Relaxed point defects in CdPbRu2O7 (Imma)

Each is one defect in a periodic cell, named by the atoms that it adds and removes. Nearby atoms may have rearranged, and its site needn't be the most stable one. Unless it was free, the lattice is the bulk crystal's, which may come from another functional.

One O vacancy (Cd8O55Pb8Ru16), relaxed in r2SCAN:
87
Lattice="7.278 7.1754 0 0 -7.1754 10.2191 14.556 -14.3509 20.4383" pbc="T T T"
O 1.442 0.338 1.317
O 3.626 1.814 1.874
Ru 5.452 1.787 2.567
O 4.998 0.381 3.805
O 3.639 -1.794 4.343
O 7.278 1.795 6.237
O 5.169 -3.238 6.348
O 2.277 -3.21 6.415
O 4.999 -0.378 6.416
O 7.28 -1.785 6.965
Pb 9.107 1.789 7.649
Ru 5.464 -1.772 7.665
Ru 9.093 -1.789 7.664
O 5.841 -3.236 8.936
O 8.655 -3.177 8.937
O 3.789 -5.386 9.023
O 8.741 -0.336 8.951
O 7.278 -5.382 9.541
Ru 7.264 -7.189 10.241
Cd 3.591 -7.146 10.225
Cd 3.76 -3.594 10.202
Ru 7.292 -3.575 10.241
O 7.286 -1.79 11.001
O 10.917 -1.794 11.307
O 8.729 -6.854 11.517
O 5.875 -6.817 11.539
O 5.829 -3.91 11.518
O 8.683 -3.947 11.539
O 10.932 -5.401 12.092
Pb 9.104 -8.957 12.771
Ru 9.106 -5.375 12.785
Ru 12.74 -5.39 12.8
Pb 9.107 -1.798 12.758
Pb 12.727 -1.79 12.758
O 7.279 -5.382 13.433
O 9.486 -6.84 14.047
O 12.317 -6.808 14.034
O 9.559 -3.969 14.023
O 7.267 -8.906 14.139
O 12.383 -3.916 14.05
O 10.917 -8.969 14.571
Ru 10.9 -10.762 15.334
Cd 7.226 -10.711 15.313
Cd 7.348 -7.161 15.321
Ru 10.934 -7.177 15.333
Ru 10.931 -3.588 15.326
O 10.935 -5.382 16.085
O 9.415 -10.36 16.544
O 12.418 -7.578 16.544
O 12.344 -10.439 16.628
O 9.488 -7.499 16.626
O 14.552 -8.979 17.184
Pb 5.511 -12.529 17.897
Ru 12.739 -8.974 17.884
Pb 16.322 -5.409 17.896
O 10.916 -8.969 18.468
O 10.766 -12.553 19.242
O 13.091 -10.427 19.171
O 15.938 -10.378 19.153
O 13.178 -7.587 19.157
O 15.991 -7.528 19.154
O 14.556 -12.557 19.702
Ru 14.558 -14.345 20.447
Cd 10.965 -10.795 20.446
Ru 14.553 -10.77 20.448
Cd 18.074 -7.172 20.418
O 14.548 -8.974 21.22
O 18.195 -8.97 21.54
O 13.241 -13.957 21.799
O 15.873 -11.157 21.798
O 13.116 -11.102 21.756
Ru 16.373 -12.549 23.019
Pb 20.009 -8.981 22.99
O 14.557 -12.557 23.944
O 16.731 -14.022 24.268
O 16.796 -11.13 24.253
O 19.628 -11.098 24.267
O 14.567 -16.206 24.358
Cd 14.607 -14.401 25.532
Ru 18.181 -14.35 25.546
Cd 21.764 -10.776 25.541
O 18.176 -12.556 26.304
O 16.664 -14.7 26.785
Ru 16.369 -16.166 28.103
Pb 20.004 -12.552 28.087
O 18.194 -16.145 28.737
O 20.45 -14.736 29.373
